Relaxed structures: Fr2MnCl4

One point defect at a time was put into Fr2MnCl4: Cl vacancy (next to 1 Mn); Mn vacancy. The perfect cell has 28 atoms. Its lattice was held, and the atoms relaxed.

Fr2MnCl4 (I4/mmm), spin-polarized, relaxed in HSE06:
{"group": "I4/mmm", "cell": {"a": 5.226, "c": 17.331}, "sites": [["Cl", "4c", 0, 0.5, 0], ["Cl", "4e", 0, 0, 0.1447], ["Fr", "4e", 0, 0, 0.3564], ["Mn", "2a", 0, 0, 0]]}

Fr2MnCl4 (I4/mmm), spin-polarized, relaxed in r2SCAN:
{"group": "I4/mmm", "cell": {"a": 5.185, "c": 17.253}, "sites": [["Cl", "4c", 0, 0.5, 0], ["Cl", "4e", 0, 0, 0.1448], ["Fr", "4e", 0, 0, 0.3557], ["Mn", "2a", 0, 0, 0]]}

Fr2MnCl4 (I4/mmm), spin-polarized, relaxed in r2SCAN+rVV10:
{"group": "I4/mmm", "cell": {"a": 5.125, "c": 17.082}, "sites": [["Cl", "4c", 0, 0.5, 0], ["Cl", "4e", 0, 0, 0.1464], ["Fr", "4e", 0, 0, 0.3545], ["Mn", "2a", 0, 0, 0]]}

A neutral Cl vacancy (next to 1 Mn) in Fr2MnCl4 (I4/mmm), 28-atom cell, spin-polarized, relaxed in HSE06:
27
Lattice="-2.6129 2.6129 8.6657 -10.4516 0 0 0 -10.4516 0" pbc="T T T"
Cl -5.223 -7.87 0.022
Mn -5.225 -5.228 0.006
Cl -2.62 -5.224 0.004
Mn 0 -5.225 0.001
Cl -5.226 -2.581 0.028
Cl -0.001 -2.606 0.004
Mn -10.449 0 0.006
Cl -7.808 -0.003 0.022
Cl -2.645 0 0.028
Fr -7.832 -7.846 2.473
Fr -2.619 -7.845 2.492
Cl -10.454 -5.224 2.502
Cl -5.224 -5.224 2.506
Fr -7.833 -2.607 2.492
Fr -2.619 -2.606 2.497
Cl -10.454 -0.002 2.506
Cl -7.835 -7.842 6.058
Cl -2.616 -7.841 6.17
Fr -10.439 -5.238 6.172
Fr -5.238 -5.238 6.175
Cl -7.836 -2.609 6.17
Cl -2.616 -2.61 6.166
Fr -10.439 0.012 6.175
Fr -5.237 0.012 6.188
Mn -7.836 -7.842 8.621
Cl -2.616 -5.232 8.665
Cl -10.446 -2.61 8.665

A neutral Cl vacancy (next to 1 Mn) in Fr2MnCl4 (I4/mmm), 28-atom cell, spin-polarized, relaxed in PBEsol (doubtful):
27
Lattice="-2.5485 2.5485 8.4725 -10.194 -0.0001 0 -0.0001 -10.194 0" pbc="T T T"
Mn -5.098 -5.087 0.025
Cl -2.554 -5.103 0.022
Cl -10.188 -2.543 0.022
Mn -0.01 0.001 0.025
Cl -5.085 -7.753 0.069
Cl -5.095 -2.438 0.118
Cl -7.538 -0.012 0.069
Cl -2.659 -0.002 0.118
Fr -7.715 -7.576 2.32
Fr -2.478 -7.575 2.434
Fr -7.716 -2.619 2.434
Fr -2.475 -2.622 2.44
Cl -10.189 -5.102 2.487
Cl -5.102 -5.101 2.479
Cl -10.19 0.005 2.479
Cl -7.606 -7.685 5.731
Cl -2.57 -7.663 6.039
Cl -7.628 -2.527 6.039
Cl -2.569 -2.528 5.974
Fr -10.197 -5.094 6.08
Fr -5.097 -5.094 6.074
Fr -10.197 0 6.074
Fr -5.092 -0.005 6.195
Mn -7.648 -7.643 8.108
Cl -2.568 -5.101 8.453
Cl -10.19 -2.529 8.453
Mn -2.55 -2.547 8.451

A neutral Cl vacancy (next to 1 Mn) in Fr2MnCl4 (I4/mmm), 28-atom cell, spin-polarized, relaxed in r2SCAN:
27
Lattice="-2.5926 2.5926 8.6264 -10.3703 0 0 0 -10.3703 0" pbc="T T T"
Cl -5.181 -7.812 0.022
Mn -5.185 -5.19 0.009
Cl -2.599 -5.183 0.006
Mn 0 -5.185 0
Cl -5.185 -2.557 0.032
Cl -0.002 -2.587 0.006
Mn -10.366 0 0.009
Cl -7.744 -0.004 0.022
Cl -2.628 0 0.032
Fr -7.772 -7.784 2.459
Fr -2.598 -7.782 2.49
Cl -10.373 -5.183 2.494
Cl -5.183 -5.182 2.499
Fr -7.773 -2.587 2.49
Fr -2.598 -2.587 2.495
Cl -10.374 -0.002 2.499
Cl -7.771 -7.785 5.998
Cl -2.596 -7.781 6.143
Fr -10.356 -5.2 6.135
Fr -5.199 -5.199 6.14
Cl -7.774 -2.589 6.143
Cl -2.597 -2.589 6.134
Fr -10.356 0.014 6.14
Fr -5.199 0.013 6.158
Mn -7.774 -7.781 8.585
Cl -2.598 -5.19 8.625
Cl -10.366 -2.587 8.625

A neutral Cl vacancy (next to 1 Mn) in Fr2MnCl4 (I4/mmm), 28-atom cell, spin-polarized, relaxed in r2SCAN+rVV10:
27
Lattice="-2.5626 2.5626 8.5412 -10.2505 0 0 0 -10.2505 0" pbc="T T T"
Cl -5.12 -7.717 0.023
Cl -0.006 -7.692 0
Cl -7.684 -5.12 0
Mn -5.125 -5.127 0.009
Cl -2.567 -5.121 0.003
Mn 0 -5.125 0.001
Cl -0.004 -2.559 0.003
Cl -5.123 -2.533 0.029
Mn -10.249 -0.001 0.009
Cl -7.659 -0.006 0.023
Cl -2.592 -0.003 0.029
Fr -7.68 -7.696 2.453
Fr -2.569 -7.694 2.483
Cl -10.252 -5.123 2.497
Cl -5.124 -5.124 2.503
Fr -7.682 -2.556 2.483
Fr -2.569 -2.556 2.486
Cl -10.252 -0.002 2.503
Cl -7.686 -7.69 5.934
Cl -2.565 -2.56 6.046
Cl -2.566 -7.69 6.055
Fr -10.237 -5.139 6.063
Fr -5.139 -5.138 6.066
Cl -7.686 -2.56 6.055
Fr -10.238 0.014 6.066
Fr -5.139 0.014 6.062
Mn -7.685 -7.69 8.51

A neutral Mn vacancy in Fr2MnCl4 (I4/mmm), 28-atom cell, spin-polarized, relaxed in HSE06:
{"group": "C2/m", "cell": {"a": 14.781, "b": 14.781, "c": 9.421, "beta": 113.09}, "sites": [["Cl", "4i", 0.0721, 0.5, 0.2913], ["Cl", "4i", 0.0895, 0, 0.3375], ["Cl", "8j", 0.1227, 0.3757, 0.9987], ["Cl", "8j", 0.1413, 0.1427, 0.0024], ["Cl", "8j", 0.1816, 0.2498, 0.7294], ["Fr", "4i", 0.1724, 0, 0.7222], ["Fr", "4i", 0.1834, 0.5, 0.7104], ["Fr", "8j", 0.072, 0.2431, 0.2868], ["Mn", "2b", 0, 0.5, 0], ["Mn", "4e", 0.25, 0.25, 0]]}

A neutral Mn vacancy in Fr2MnCl4 (I4/mmm), 28-atom cell, spin-polarized, relaxed in PBEsol:
{"group": "C2/m", "cell": {"a": 14.416, "b": 14.417, "c": 9.207, "beta": 113.04}, "sites": [["Cl", "4i", 0.0722, 0.5, 0.2906], ["Cl", "4i", 0.0872, 0, 0.3303], ["Cl", "8j", 0.1219, 0.3766, 0.999], ["Cl", "8j", 0.1395, 0.141, 0.002], ["Cl", "8j", 0.1809, 0.2499, 0.7259], ["Fr", "4i", 0.1731, 0, 0.7206], ["Fr", "4i", 0.1832, 0.5, 0.712], ["Fr", "8j", 0.072, 0.2441, 0.2868], ["Mn", "2b", 0, 0.5, 0], ["Mn", "4e", 0.25, 0.25, 0]]}

A neutral Mn vacancy in Fr2MnCl4 (I4/mmm), 28-atom cell, spin-polarized, relaxed in r2SCAN:
{"group": "C2/m", "cell": {"a": 14.666, "b": 14.666, "c": 9.373, "beta": 113.03}, "sites": [["Cl", "4i", 0.0722, 0.5, 0.2907], ["Cl", "4i", 0.0868, 0, 0.3303], ["Cl", "8j", 0.1226, 0.3759, 0.9989], ["Cl", "8j", 0.1402, 0.1416, 0.002], ["Cl", "8j", 0.1812, 0.2499, 0.7269], ["Fr", "4i", 0.1731, 0, 0.7201], ["Fr", "4i", 0.1828, 0.5, 0.7112], ["Fr", "8j", 0.0722, 0.2442, 0.2879], ["Mn", "2b", 0, 0.5, 0], ["Mn", "4e", 0.25, 0.25, 0]]}

A neutral Mn vacancy in Fr2MnCl4 (I4/mmm), 28-atom cell, spin-polarized, relaxed in r2SCAN+rVV10:
{"group": "C2/m", "cell": {"a": 14.496, "b": 14.496, "c": 9.278, "beta": 112.99}, "sites": [["Cl", "4i", 0.073, 0.5, 0.2927], ["Cl", "4i", 0.0847, 0, 0.3253], ["Cl", "8j", 0.1229, 0.3756, 0.9989], ["Cl", "8j", 0.139, 0.1405, 0.0021], ["Cl", "8j", 0.1802, 0.2498, 0.7231], ["Fr", "4i", 0.1729, 0, 0.7188], ["Fr", "4i", 0.1823, 0.5, 0.7103], ["Fr", "8j", 0.0726, 0.2445, 0.2895], ["Mn", "2b", 0, 0.5, 0], ["Mn", "4e", 0.25, 0.25, 0]]}
